Relaxed structures: R-3m RbTmS2(0001) on Pm-3m BaSnO3(100)

6 cells of RbTmS2(0001) on 5 of BaSnO3(100), with [11-20] along [010]; the film is strained by +3.5% and −0.4% in the plane and −1.5% along its normal. The learned potential PET-MAD placed the film on the substrate, for up to three pairs of terminations. DFT then relaxed up to 6 Å on each side of the interface, with the rest of the substrate held and the rest of the film rigid, and the same atoms of each slab alone.

The interface (25 Ba, 75 O, 18 Rb, 36 S, 25 Sn and 18 Tm atoms), relaxed in r2SCAN+rVV10:
197
Lattice="4.1233 0 0 0 20.6164 0 0 0 57.6" pbc="T T F"
O 2.059 2.06 7.236
O 2.059 6.183 7.236
O 2.059 10.307 7.236
O 2.059 14.43 7.236
O 2.059 18.553 7.236
Ba 0.001 -0.001 7.36
Ba 0.001 4.122 7.36
Ba 0.001 8.245 7.36
Ba 0.001 12.369 7.36
Ba 0.001 16.492 7.36
O 2.062 -0.002 9.297
O 0 2.06 9.296
Sn 2.061 2.059 9.275
O 2.062 4.122 9.297
O 0 6.183 9.296
Sn 2.061 6.183 9.275
O 2.062 8.245 9.297
O 0 10.307 9.296
Sn 2.061 10.306 9.275
O 2.062 12.368 9.297
O 0 14.43 9.296
Sn 2.061 14.429 9.275
O 2.062 16.491 9.297
O 0 18.553 9.296
Sn 2.061 18.552 9.275
O 2.061 2.062 11.346
O 2.061 6.185 11.346
O 2.061 10.309 11.346
O 2.061 14.432 11.346
O 2.061 18.555 11.346
Ba 4.121 4.12 11.375
Ba 4.121 8.244 11.375
Ba 4.121 12.367 11.375
Ba 4.121 16.49 11.375
Ba 4.121 20.614 11.375
O 2.062 0 13.409
O 0 2.062 13.409
Sn 2.062 2.062 13.409
O 2.062 4.123 13.409
O 0 6.185 13.409
Sn 2.062 6.185 13.409
O 2.062 8.246 13.409
O 0 10.308 13.409
Sn 2.062 10.308 13.409
O 2.062 12.37 13.409
O 0 14.431 13.409
Sn 2.062 14.431 13.409
O 2.062 16.493 13.409
O 0 18.555 13.409
Sn 2.062 18.555 13.409
Ba 0 0 15.471
O 2.062 2.062 15.471
Ba 0 4.123 15.471
O 2.062 6.185 15.471
Ba 0 8.246 15.471
O 2.062 10.308 15.471
Ba 0 12.37 15.471
O 2.062 14.431 15.471
Ba 0 16.493 15.471
O 2.062 18.555 15.471
O 2.062 0 17.532
O 0 2.062 17.532
Sn 2.062 2.062 17.532
O 2.062 4.123 17.532
O 0 6.185 17.532
Sn 2.062 6.185 17.532
O 2.062 8.246 17.532
O 0 10.308 17.532
Sn 2.062 10.308 17.532
O 2.062 12.37 17.532
O 0 14.431 17.532
Sn 2.062 14.431 17.532
O 2.062 16.493 17.532
O 0 18.555 17.532
Sn 2.062 18.555 17.532
Ba 0 0 19.594
O 2.062 2.062 19.594
Ba 0 4.123 19.594
O 2.062 6.185 19.594
Ba 0 8.246 19.594
O 2.062 10.308 19.594
Ba 0 12.37 19.594
O 2.062 14.431 19.594
Ba 0 16.493 19.594
O 2.062 18.555 19.594
O 2.062 12.368 21.634
Sn 2.062 14.425 21.642
Sn 2.062 18.556 21.646
O 2.062 0.005 21.666
O 0 2.062 21.681
Sn 2.062 2.062 21.66
O 2.062 4.12 21.674
O 0 6.182 21.663
Sn 2.062 6.185 21.656
O 2.062 8.251 21.678
O 0 10.305 21.664
Sn 2.062 10.312 21.653
O 0 14.434 21.652
O 2.062 16.49 21.667
O 0 18.558 21.654
O 2.062 2.053 23.742
O 2.062 6.15 23.714
O 2.062 10.377 23.72
Ba 0 12.366 23.75
O 2.062 14.368 23.696
Ba 0 16.483 23.728
O 2.062 18.592 23.697
Ba 0 4.136 23.776
Ba 0 8.264 23.757
Ba 0 20.601 23.762
Sn 2.062 6.24 25.746
O 2.062 8.279 25.676
Sn 2.062 14.451 25.715
O 2.062 16.469 25.654
Sn 2.062 18.494 25.723
Sn 2.062 2.046 25.772
O 0 6.171 25.804
Sn 2.062 10.309 25.756
O 0 10.377 25.807
O 0 14.399 25.768
O 0 18.545 25.764
O 0 2.044 25.919
O 2.062 4.148 25.917
O 2.062 12.389 25.948
O 2.062 20.565 25.919
Rb 0.001 4.213 28.05
Rb 0.001 12.573 28.094
Rb 0 20.316 28.072
S 0.001 15.382 30.296
S 2.063 18.942 30.251
S 0.001 1.795 30.394
S 2.063 5.134 30.407
S 0.001 8.609 30.369
S 2.063 11.959 30.429
Tm 0.001 17.746 31.609
Tm 2.063 0.604 31.737
Tm 2.063 7.492 31.686
Tm 2.063 14.342 31.707
Tm 0.001 4.058 31.839
Tm 0.001 10.858 31.805
S 2.063 16.667 33.115
S 0.001 20.05 33.143
S 2.063 2.894 33.243
S 0.001 6.379 33.201
S 2.063 9.754 33.242
S 0.001 13.22 33.198
Rb 0.001 1.803 35.518
Rb 2.063 5.239 35.518
Rb 0.001 8.675 35.518
Rb 2.063 12.111 35.518
Rb 0.001 15.547 35.518
Rb 2.063 18.983 35.518
S 2.062 0.645 37.838
S 0 4.081 37.838
S 2.062 7.517 37.838
S 0 10.953 37.838
S 2.062 14.389 37.838
S 0 17.825 37.838
Tm 2.062 2.949 39.264
Tm 0.001 6.385 39.264
Tm 2.062 9.821 39.264
Tm 0.001 13.257 39.264
Tm 2.062 16.693 39.264
Tm 0.001 20.129 39.264
S 0.001 1.815 40.691
S 2.062 5.251 40.691
S 0.001 8.687 40.691
S 2.062 12.123 40.691
S 0.001 15.559 40.691
S 2.062 18.995 40.691
Rb 2.063 0.658 43.009
Rb 0.001 4.094 43.009
Rb 2.063 7.53 43.009
Rb 0.001 10.966 43.009
Rb 2.063 14.402 43.009
Rb 0.001 17.838 43.009
S 2.06 2.968 45.318
S 4.122 6.431 45.318
S 2.06 9.84 45.318
S 4.122 13.303 45.318
S 2.06 16.712 45.318
S 4.122 20.175 45.318
Tm 4.12 1.867 46.814
Tm 2.058 5.268 46.789
Tm 4.12 8.739 46.814
Tm 2.058 12.14 46.789
Tm 4.12 15.611 46.814
Tm 2.058 19.012 46.789
S 2.06 0.722 48.281
S 0.001 4.163 48.26
S 2.06 7.594 48.281
S 0.001 11.035 48.26
S 2.06 14.466 48.281
S 0.001 17.907 48.26
Rb 0 6.466 50.329
Rb 0 13.338 50.329
Rb 0 20.21 50.329

The strained slab of R-3m RbTmS2(0001) alone (18 Rb, 36 S and 18 Tm atoms), relaxed in r2SCAN+rVV10:
72
Lattice="4.1233 0 0 0 20.6164 0 0 0 35.84" pbc="T T F"
Rb 0.002 6.284 6.973
Rb 0.002 13.155 6.973
Rb 0.002 20.029 6.973
S 0.002 1.731 8.986
S 2.063 5.164 8.973
S 0.002 8.603 8.986
S 2.063 12.035 8.974
S 0.001 15.475 8.986
S 2.063 18.908 8.973
Tm 2.063 0.623 10.415
Tm 0.002 4.012 10.402
Tm 2.063 7.495 10.415
Tm 0.002 10.884 10.403
Tm 2.063 14.367 10.415
Tm 0.001 17.756 10.402
S 2.063 2.918 11.84
S 0.002 6.332 11.836
S 2.063 9.79 11.84
S 0.002 13.204 11.836
S 2.063 16.663 11.84
S 0.002 20.076 11.836
Rb 0.002 1.804 14.176
Rb 2.064 5.24 14.176
Rb 0.002 8.676 14.176
Rb 2.064 12.112 14.176
Rb 0.002 15.548 14.176
Rb 2.064 18.984 14.176
S 2.063 0.645 16.496
S 0.001 4.081 16.496
S 2.063 7.518 16.496
S 0.001 10.954 16.496
S 2.063 14.39 16.496
S 0.001 17.826 16.496
Tm 2.063 2.95 17.922
Tm 0.002 6.386 17.922
Tm 2.063 9.822 17.922
Tm 0.002 13.258 17.922
Tm 2.063 16.694 17.922
Tm 0.002 20.13 17.922
S 0.002 1.816 19.349
S 2.063 5.252 19.349
S 0.002 8.688 19.349
S 2.063 12.124 19.349
S 0.002 15.56 19.349
S 2.063 18.996 19.349
Rb 2.064 0.658 21.668
Rb 0.002 4.095 21.668
Rb 2.064 7.531 21.668
Rb 0.002 10.967 21.668
Rb 2.064 14.403 21.668
Rb 0.002 17.839 21.668
S 2.061 2.968 23.976
S 4.122 6.431 23.976
S 2.061 9.841 23.976
S 4.122 13.304 23.976
S 2.061 16.713 23.976
S 4.122 20.176 23.976
Tm 2.059 5.268 25.447
Tm 2.059 12.14 25.447
Tm 2.059 19.013 25.447
Tm 4.121 1.867 25.472
Tm 4.121 8.74 25.472
Tm 4.121 15.612 25.472
S 2.061 0.723 26.939
S 0.002 4.163 26.918
S 2.061 7.595 26.939
S 0.002 11.036 26.918
S 2.061 14.467 26.939
S 0.002 17.908 26.918
Rb 0.001 6.466 28.987
Rb 0.001 13.338 28.987
Rb 0.001 20.211 28.987

The interface (25 Ba, 75 O, 18 Rb, 36 S, 25 Sn and 18 Tm atoms), relaxed in r2SCAN+rVV10:
197
Lattice="4.1233 0 0 0 20.6164 0 0 0 57.6" pbc="T T F"
O 2.064 -0.002 7.126
Sn 2.06 2.06 7.144
O 4.122 2.059 7.126
O 2.064 4.122 7.126
Sn 2.06 6.184 7.144
O 4.122 6.182 7.126
O 2.064 8.245 7.126
Sn 2.06 10.307 7.144
O 4.122 10.306 7.126
O 2.064 12.368 7.126
Sn 2.06 14.43 7.144
O 4.122 14.429 7.126
O 2.064 16.491 7.126
Sn 2.06 18.553 7.144
O 4.122 18.552 7.126
Ba 4.122 4.12 9.117
Ba 4.122 8.243 9.117
Ba 4.122 12.366 9.117
Ba 4.122 16.49 9.117
Ba 4.122 20.613 9.117
O 2.062 2.061 9.171
O 2.062 6.184 9.171
O 2.062 10.307 9.171
O 2.062 14.43 9.171
O 2.062 18.554 9.171
O 2.064 -0.002 11.227
O 0.001 2.061 11.226
Sn 2.062 2.06 11.232
O 2.064 4.122 11.227
O 0.001 6.184 11.226
Sn 2.062 6.183 11.232
O 2.064 8.245 11.227
O 0.001 10.308 11.226
Sn 2.062 10.306 11.232
O 2.064 12.368 11.227
O 0.001 14.431 11.226
Sn 2.062 14.43 11.232
O 2.064 16.491 11.227
O 0.001 18.554 11.226
Sn 2.062 18.553 11.232
Ba 0 0 13.287
O 2.062 2.062 13.287
Ba 0 4.123 13.287
O 2.062 6.185 13.287
Ba 0 8.246 13.287
O 2.062 10.308 13.287
Ba 0 12.37 13.287
O 2.062 14.431 13.287
Ba 0 16.493 13.287
O 2.062 18.555 13.287
O 2.062 0 15.349
O 0 2.062 15.349
Sn 2.062 2.062 15.349
O 2.062 4.123 15.349
O 0 6.185 15.349
Sn 2.062 6.185 15.349
O 2.062 8.246 15.349
O 0 10.308 15.349
Sn 2.062 10.308 15.349
O 2.062 12.37 15.349
O 0 14.431 15.349
Sn 2.062 14.431 15.349
O 2.062 16.493 15.349
O 0 18.555 15.349
Sn 2.062 18.555 15.349
Ba 0 0 17.41
O 2.062 2.062 17.41
Ba 0 4.123 17.41
O 2.062 6.185 17.41
Ba 0 8.246 17.41
O 2.062 10.308 17.41
Ba 0 12.37 17.41
O 2.062 14.431 17.41
Ba 0 16.493 17.41
O 2.062 18.555 17.41
O 2.062 0 19.472
O 0 2.062 19.472
Sn 2.062 2.062 19.472
O 2.062 4.123 19.472
O 0 6.185 19.472
Sn 2.062 6.185 19.472
O 2.062 8.246 19.472
O 0 10.308 19.472
Sn 2.062 10.308 19.472
O 2.062 12.37 19.472
O 0 14.431 19.472
Sn 2.062 14.431 19.472
O 2.062 16.493 19.472
O 0 18.555 19.472
Sn 2.062 18.555 19.472
Ba 0 0 21.523
O 2.062 2.036 21.546
Ba 0 4.111 21.496
O 2.062 6.197 21.524
Ba 0 8.262 21.51
O 2.062 10.307 21.545
Ba 0 12.353 21.507
O 2.062 14.42 21.522
Ba 0 16.507 21.495
O 2.062 18.582 21.544
O 2.062 4.122 23.543
O 2.062 16.495 23.539
O 0.001 2.058 23.611
Sn 2.062 2.06 23.633
O 0 6.19 23.561
Sn 2.062 6.192 23.577
O 2.062 8.249 23.61
O 0 10.309 23.616
Sn 2.062 10.308 23.637
O 2.062 12.369 23.603
O 0 14.426 23.556
Sn 2.062 14.427 23.572
O 0 18.559 23.61
Sn 2.062 18.556 23.631
O 2.062 0 23.671
Ba 0.001 4.184 25.451
Ba 0.001 12.44 25.542
Ba 0.001 16.427 25.453
Ba 0.001 -0.001 25.606
O 2.062 6.153 25.607
Ba 0.001 8.177 25.56
O 2.062 14.469 25.599
O 2.064 2.128 25.68
O 2.062 10.312 25.678
O 2.062 18.489 25.677
Rb 2.067 3.261 28.416
Rb 2.069 10.311 28.429
Rb 2.068 17.334 28.383
S 2.069 5.728 30.409
S 0.008 9.162 30.405
S 2.07 12.639 30.419
S 0.008 16.097 30.377
S 2.069 19.552 30.444
S 0.006 2.289 30.464
Tm 0.007 4.649 31.842
Tm 2.07 8.02 31.823
Tm 0.008 11.521 31.843
Tm 2.069 14.931 31.802
Tm 2.069 1.179 31.896
Tm 0.008 18.404 31.851
S 0.007 0.063 33.315
S 2.069 3.502 33.293
S 0.008 6.939 33.275
S 2.07 10.355 33.26
S 0.008 13.831 33.253
S 2.069 17.239 33.261
Rb 0.008 2.396 35.606
Rb 2.07 5.832 35.606
Rb 0.008 9.268 35.606
Rb 2.07 12.704 35.606
Rb 0.008 16.14 35.606
Rb 2.07 19.576 35.606
S 2.068 1.237 37.926
S 0.007 4.673 37.926
S 2.068 8.11 37.926
S 0.007 11.546 37.926
S 2.068 14.982 37.926
S 0.007 18.418 37.926
Tm 0.008 0.105 39.352
Tm 2.069 3.542 39.352
Tm 0.008 6.978 39.352
Tm 2.069 10.414 39.352
Tm 0.008 13.85 39.352
Tm 2.069 17.286 39.352
S 0.007 2.408 40.779
S 2.069 5.844 40.779
S 0.007 9.28 40.779
S 2.069 12.716 40.779
S 0.007 16.152 40.779
S 2.069 19.588 40.779
Rb 2.07 1.251 43.098
Rb 0.008 4.687 43.098
Rb 2.07 8.123 43.098
Rb 0.008 11.559 43.098
Rb 2.07 14.995 43.098
Rb 0.008 18.431 43.098
S 0.005 0.124 45.406
S 2.067 3.587 45.406
S 0.005 6.997 45.406
S 2.067 10.46 45.406
S 0.005 13.869 45.406
S 2.067 17.332 45.406
Tm 0.003 2.424 46.877
Tm 2.065 5.896 46.902
Tm 0.003 9.296 46.877
Tm 2.065 12.768 46.902
Tm 0.003 16.169 46.877
Tm 2.065 19.64 46.902
S 2.069 1.319 48.348
S 2.069 8.192 48.348
S 2.069 15.064 48.348
S 0.006 4.751 48.369
S 0.006 11.623 48.369
S 0.006 18.495 48.369
Rb 2.068 3.622 50.417
Rb 2.068 10.495 50.417
Rb 2.068 17.367 50.417
